Relaxed surfaces of LiNbB4 (Immm)

Miller indices refer to the conventional cell with roughly a = 3.0 Å, b = 5.3 Å, c = 6.8 Å. A slab's termination, or an adsorbate's site, needn't be the most stable one. Unless it was free, the lattice is the bulk crystal's, which may come from another functional.

A (011) slab (16 B, 4 Li and 4 Nb atoms), relaxed in PBEsol with the first 10 atoms held:
24
Lattice="3.0256 0 0 1.5128 4.244 0 0 0 29.8162" pbc="T T F"
Nb 1.513 0.503 11.799
B 3.026 2.343 12.097
B 3.026 1.246 13.509
Li 1.513 3.149 13.856
B 1.513 0.809 14.202
B 3.026 3.956 15.614
Nb 3.026 1.552 15.912
B 1.513 3.393 16.209
B 1.513 2.296 17.621
Li 3.026 4.199 17.968
B 3.026 1.872 7.482
B 1.513 1.248 7.726
Nb 1.513 3.673 7.801
B 1.513 0.166 9.375
Li 3.026 2.088 9.801
B 1.513 4.008 10.071
B 1.513 2.905 11.484
B 3.026 1.837 18.317
B 3.026 0.771 19.768
Nb 1.513 2.583 19.984
B 1.513 0.202 20.387
B 3.026 3.401 21.905
Li 3.026 1.113 22.074
B 1.513 3.141 22.271

A (001) slab (40 B, 10 Li and 10 Nb atoms), relaxed in PBEsol with the first 32 atoms held:
60
Lattice="3.0256 0 0 0 10.4138 0 0 0 31.538" pbc="T T F"
B 1.513 0.894 12.377
B 1.513 4.313 12.377
B 1.513 6.101 12.377
B 1.513 9.52 12.377
B 0 1.709 12.457
B 0 3.497 12.457
B 0 6.916 12.457
B 0 8.704 12.457
Li 0 0 14.093
Nb 1.513 2.603 14.093
Li 0 5.207 14.093
Nb 1.513 7.81 14.093
B 0 1.709 15.729
B 0 3.497 15.729
B 0 6.916 15.729
B 0 8.704 15.729
B 1.513 0.894 15.809
B 1.513 4.313 15.809
B 1.513 6.101 15.809
B 1.513 9.52 15.809
Nb 0 0 17.445
Li 1.513 2.603 17.445
Nb 0 5.207 17.445
Li 1.513 7.81 17.445
B 1.513 0.894 19.081
B 1.513 4.313 19.081
B 1.513 6.101 19.081
B 1.513 9.52 19.081
B 0 1.709 19.161
B 0 3.497 19.161
B 0 6.916 19.161
B 0 8.704 19.161
Li 0 5.076 7.566
Nb 1.513 7.832 7.659
B 0 6.877 9.001
B 0 8.813 8.958
B 0 1.715 9.101
B 0 3.451 9.077
B 1.513 4.258 9.109
B 1.513 6.053 9.058
B 1.513 9.578 9.086
B 1.513 0.969 9.215
Nb 0 0.017 10.769
Li 1.513 2.624 10.773
Nb 0 5.189 10.751
Li 1.513 7.804 10.755
Li 0 0.02 20.765
Nb 1.513 2.586 20.789
Li 0 5.201 20.783
Nb 1.513 7.829 20.768
B 0 8.78 22.324
B 0 1.655 22.43
B 1.513 9.525 22.439
B 1.513 0.847 22.463
B 0 3.452 22.479
B 1.513 4.275 22.537
B 0 6.976 22.453
B 1.513 6.211 22.58
Nb 0 5.23 23.88
Li 1.513 2.474 23.972

A (013) slab (24 B, 6 Li and 6 Nb atoms), relaxed in PBEsol with the first 12 atoms held:
36
Lattice="3.0256 0 0 1.5128 8.4991 0 0 0 26.3949" pbc="T T F"
B 3.026 6.213 11.497
Li 1.513 1.573 11.621
B 1.513 5.432 11.745
B 1.513 3.789 12.45
Nb 1.513 7.679 12.647
B 3.026 3.071 12.845
B 3.026 1.428 13.55
Li 3.026 5.287 13.674
B 1.513 0.647 13.798
B 3.026 7.503 14.503
Nb 1.513 2.894 14.701
B 1.513 6.785 14.898
Li 3.026 2.814 7.665
B 3.026 6.569 7.738
B 1.513 7.274 7.723
B 3.026 4.94 8.336
Nb 1.513 0.188 8.639
B 1.513 4.199 8.713
B 1.513 2.512 9.379
B 3.026 1.734 9.65
Li 1.513 6.317 9.681
B 3.026 0.104 10.433
Nb 3.026 3.956 10.56
B 3.026 7.873 10.809
B 1.513 5.135 15.607
Li 3.026 0.496 15.722
B 3.026 4.35 15.896
B 3.026 2.746 16.614
Nb 3.026 6.583 16.715
B 1.513 2.01 16.984
Li 1.513 4.255 17.724
B 1.513 0.279 17.757
B 1.513 8.005 17.962
Nb 3.026 1.671 18.6
B 1.513 6.346 18.702
B 3.026 6.012 19
